Relaxed structures from a DFT study of these cases:
- the sublimation In2(dmae)2(Me)4(s) → In2(dmae)2(Me)4(g); molecular crystal, 4 formula units per primitive cell
- the sublimation 1/2 In2(dmae)2(Me)4(s) → InC6H16NO(g); molecular crystal, 4 formula units per primitive cell
- solid In2(dmae)2(Me)4; molecular crystal, 4 formula units per primitive cell
- gaseous In2(dmae)2(Me)4; 4 formula units per primitive cell
- gaseous InC6H16NO, the monomer of In2(dmae)2(Me)4; 4 formula units per primitive cell

They can include metastable forms, forms that only their symmetry keeps from distorting, and reference structures, such as a clean host or a free molecule. Many lattices were held, and may come from another functional.

The crystal (InC6H16NO), relaxed in rev-vdW-DF2 with the lattice free:
{"group": "Pccn", "cell": {"a": 11.511, "b": 15.539, "c": 10.2}, "sites": [["C", "8e", 0.067, 0.0397, 0.3016], ["C", "8e", 0.0722, 0.207, 0.8789], ["C", "8e", 0.0739, 0.7355, 0.7865], ["C", "8e", 0.0872, 0.1419, 0.6631], ["C", "8e", 0.1383, 0.1369, 0.953], ["C", "8e", 0.2303, 0.6109, 0.529], ["H", "8e", 0.0076, 0.2365, 0.9449], ["H", "8e", 0.0261, 0.5549, 0.1903], ["H", "8e", 0.0286, 0.707, 0.3259], ["H", "8e", 0.037, 0.1175, 0.5793], ["H", "8e", 0.0965, 0.0084, 0.3924], ["H", "8e", 0.115, 0.1003, 0.2885], ["H", "8e", 0.1256, 0.706, 0.8654], ["H", "8e", 0.1331, 0.2414, 0.3472], ["H", "8e", 0.1332, 0.7431, 0.2083], ["H", "8e", 0.1425, 0.0894, 0.6998], ["H", "8e", 0.144, 0.1951, 0.6287], ["H", "8e", 0.173, 0.1666, 0.0441], ["H", "8e", 0.183, 0.5983, 0.0702], ["H", "8e", 0.2133, 0.6805, 0.5324], ["H", "8e", 0.2153, 0.1159, 0.8954], ["H", "8e", 0.2288, 0.5897, 0.4259], ["In", "8e", 0.0924, 0.5409, 0.6294], ["N", "8e", 0.008, 0.1718, 0.7663], ["O", "8e", 0.0653, 0.0673, 0.9823]]}

A free molecule (12 C, 32 H, 2 In, 2 N and 2 O atoms), relaxed in rev-vdW-DF2:
50
pbc="F F F"
H 2.092 0.11 -2.545
H 0.519 -0.396 -3.203
H -2.092 -0.11 2.545
H -0.519 0.396 3.203
H 4.346 -1.976 -2.035
H 4.269 -1.986 -0.241
H 3.595 -0.609 -1.142
H 1.611 -4.308 -1.066
H 3.113 -4.064 -0.131
H 3.191 -4.231 -1.915
H -4.346 1.976 2.035
H -4.269 1.986 0.241
H -3.595 0.609 1.142
H -1.611 4.308 1.066
H -3.113 4.064 0.131
H -3.191 4.231 1.915
H 0.748 -2.651 -2.379
H 2.224 -2.23 -3.306
H -0.748 2.651 2.379
H -2.224 2.23 3.306
H 2.968 0.211 1.405
H 3.295 -1.41 2.092
H 2.123 -0.322 2.883
H -1.288 -2.93 1.377
H 0.025 -4.057 0.941
H -0.904 -3.216 -0.339
H -2.968 -0.211 -1.405
H -3.295 1.41 -2.092
H -2.123 0.322 -2.883
H 1.288 2.93 -1.377
H -0.025 4.057 -0.941
H 0.904 3.216 0.339
O 0.604 -0.232 -1.131
O -0.604 0.232 1.131
C 1.216 -0.548 -2.352
C -1.216 0.548 2.352
C 3.729 -1.699 -1.154
C 2.596 -3.821 -1.072
C -3.729 1.699 1.154
C -2.596 3.821 1.072
C 1.649 -2.015 -2.377
C -1.649 2.015 2.377
C 2.517 -0.655 1.911
C -0.47 -3.115 0.667
C -2.517 0.655 -1.911
C 0.47 3.115 -0.667
N 2.427 -2.371 -1.18
N -2.427 2.371 1.18
In 0.884 -1.41 0.69
In -0.884 1.41 -0.69

A free molecule (12 C, 32 H, 2 In, 2 N and 2 O atoms), relaxed in rev-vdW-DF2:
50
pbc="F F F"
H 0.434 -2.616 -2.242
H 1.165 -1.078 -2.749
H -0.602 2.071 2.171
H -0.964 0.665 3.199
H -1.524 -3.362 -1.618
H -2.376 -3.464 -3.197
H -3.29 -3.163 -1.681
H -3.498 -1.356 -4.058
H -3.238 0.159 -3.13
H -4.268 -1.135 -2.454
H 2.071 3.719 2.809
H 2.824 3.341 1.223
H 1.062 3.213 1.414
H 3.619 0.361 3.135
H 4.281 1.702 2.161
H 3.648 2.027 3.806
H -0.965 -0.061 -3.226
H -0.898 -1.646 -4.061
H 1.394 0.211 3.587
H 1.01 1.896 4.069
H -2.009 -2.873 1.077
H -3.658 -2.252 0.754
H -2.737 -1.661 2.164
H -2.1 2.32 0.047
H -3.302 1.673 -1.099
H -1.595 1.868 -1.601
H 1.104 2.401 -1.109
H 2.891 2.287 -1.104
H 1.935 1.299 -2.239
H 2.541 -1.877 1.948
H 2.906 -2.387 0.28
H 4.018 -1.276 1.129
O 0.171 -1.04 -0.917
O -0.094 0.21 1.37
C 0.283 -1.515 -2.234
C -0.227 1.068 2.473
C -2.352 -2.952 -2.211
C -3.361 -0.929 -3.042
C 2.024 3.056 1.919
C 3.501 1.424 2.885
C -0.95 -1.152 -3.065
C 1.108 1.204 3.202
C -2.655 -1.984 1.117
C -2.258 1.596 -0.766
C 1.958 1.717 -1.222
C 2.963 -1.547 0.987
N -2.196 -1.503 -2.366
N 2.18 1.648 2.295
In -1.742 -0.402 -0.056
In 1.766 0.098 0.224

A free molecule (6 C, 16 H, 1 In, 1 N and 1 O atoms), relaxed in rev-vdW-DF2:
25
pbc="F F F"
H -2.529 -0.079 -0.734
H -2.593 -1.838 -0.977
H -0.049 1.433 -2.505
H 0.512 2.158 -0.96
H -1.174 1.601 -1.117
H 1.956 -1.198 -0.87
H 2.315 0.552 -0.886
H 1.766 -0.257 -2.388
H -0.16 -1.964 -1.26
H -0.87 -0.846 -2.473
H -1.678 2.164 1.464
H 0.022 2.669 1.717
H -0.924 2.008 3.074
H 1.39 -1.553 3.281
H 2.478 -0.918 2.022
H 1.437 -2.339 1.68
O -1.694 -1.256 0.788
C -1.959 -1.025 -0.563
C -0.136 1.387 -1.401
C 1.651 -0.228 -1.286
C -0.668 -0.995 -1.392
C -0.744 1.93 1.993
C 1.495 -1.375 2.203
N 0.261 0.06 -0.903
In -0.107 -0.09 1.493
